Relaxed structures: FrCsTiCl6

In FrCsTiCl6, every Cs atom was replaced by K or Rb. Each began in the structure of FrCsTiCl6, and the atoms and the lattice relaxed within its symmetry.

FrCsTiCl6 (F-43m), relaxed in PBEsol:
{"group": "F-43m", "cell": {"a": 10.275}, "sites": [["Cl", "24f", 0, 0, 0.2278], ["Cs", "4d", 0.25, 0.25, 0.75], ["Fr", "4c", 0.25, 0.25, 0.25], ["Ti", "4a", 0, 0, 0]]}

FrCsTiCl6 (F-43m), relaxed in r2SCAN+D3(BJ)-ATM:
{"group": "F-43m", "cell": {"a": 10.314}, "sites": [["Cl", "24f", 0, 0, 0.2283], ["Cs", "4d", 0.25, 0.25, 0.75], ["Fr", "4c", 0.25, 0.25, 0.25], ["Ti", "4a", 0, 0, 0]]}

FrCsTiCl6 (F-43m), relaxed in HSE06:
{"group": "F-43m", "cell": {"a": 10.594}, "sites": [["Cl", "24f", 0, 0, 0.2213], ["Cs", "4d", 0.25, 0.25, 0.75], ["Fr", "4c", 0.25, 0.25, 0.25], ["Ti", "4a", 0, 0, 0]]}

FrKTiCl6 (F-43m), relaxed in PBEsol:
{"group": "F-43m", "cell": {"a": 10.079}, "sites": [["Cl", "24f", 0, 0, 0.2321], ["Fr", "4c", 0.25, 0.25, 0.25], ["K", "4d", 0.25, 0.25, 0.75], ["Ti", "4a", 0, 0, 0]]}

FrKTiCl6 (F-43m), relaxed in HSE06:
{"group": "F-43m", "cell": {"a": 10.355}, "sites": [["Cl", "24f", 0, 0, 0.2263], ["Fr", "4c", 0.25, 0.25, 0.25], ["K", "4d", 0.25, 0.25, 0.75], ["Ti", "4a", 0, 0, 0]]}

FrRbTiCl6 (F-43m), relaxed in PBEsol:
{"group": "F-43m", "cell": {"a": 10.148}, "sites": [["Cl", "24f", 0, 0, 0.2305], ["Fr", "4c", 0.25, 0.25, 0.25], ["Rb", "4d", 0.25, 0.25, 0.75], ["Ti", "4a", 0, 0, 0]]}

FrRbTiCl6 (F-43m), relaxed in r2SCAN+D3(BJ)-ATM:
{"group": "F-43m", "cell": {"a": 10.173}, "sites": [["Cl", "24f", 0, 0, 0.2313], ["Fr", "4c", 0.25, 0.25, 0.25], ["Rb", "4d", 0.25, 0.25, 0.75], ["Ti", "4a", 0, 0, 0]]}

FrRbTiCl6 (F-43m), relaxed in HSE06:
{"group": "F-43m", "cell": {"a": 10.457}, "sites": [["Cl", "24f", 0, 0, 0.2241], ["Fr", "4c", 0.25, 0.25, 0.25], ["Rb", "4d", 0.25, 0.25, 0.75], ["Ti", "4a", 0, 0, 0]]}

FrRbTiCl6 (F-43m), held on the lattice of FrCsTiCl6, relaxed in r2SCAN:
{"group": "F-43m", "cell": {"a": 10.433}, "sites": [["Cl", "24f", 0, 0, 0.226], ["Fr", "4c", 0.25, 0.25, 0.25], ["Rb", "4d", 0.25, 0.25, 0.75], ["Ti", "4a", 0, 0, 0]]}

FrRbTiCl6 (F-43m), held on the lattice of FrCsTiCl6, relaxed in PBEsol:
{"group": "F-43m", "cell": {"a": 10.275}, "sites": [["Cl", "24f", 0, 0, 0.2279], ["Fr", "4c", 0.25, 0.25, 0.25], ["Rb", "4d", 0.25, 0.25, 0.75], ["Ti", "4a", 0, 0, 0]]}

FrRbTiCl6 (F-43m), held on the lattice of FrCsTiCl6, relaxed in HSE06:
{"group": "F-43m", "cell": {"a": 10.6}, "sites": [["Cl", "24f", 0, 0, 0.2213], ["Fr", "4c", 0.25, 0.25, 0.25], ["Rb", "4d", 0.25, 0.25, 0.75], ["Ti", "4a", 0, 0, 0]]}
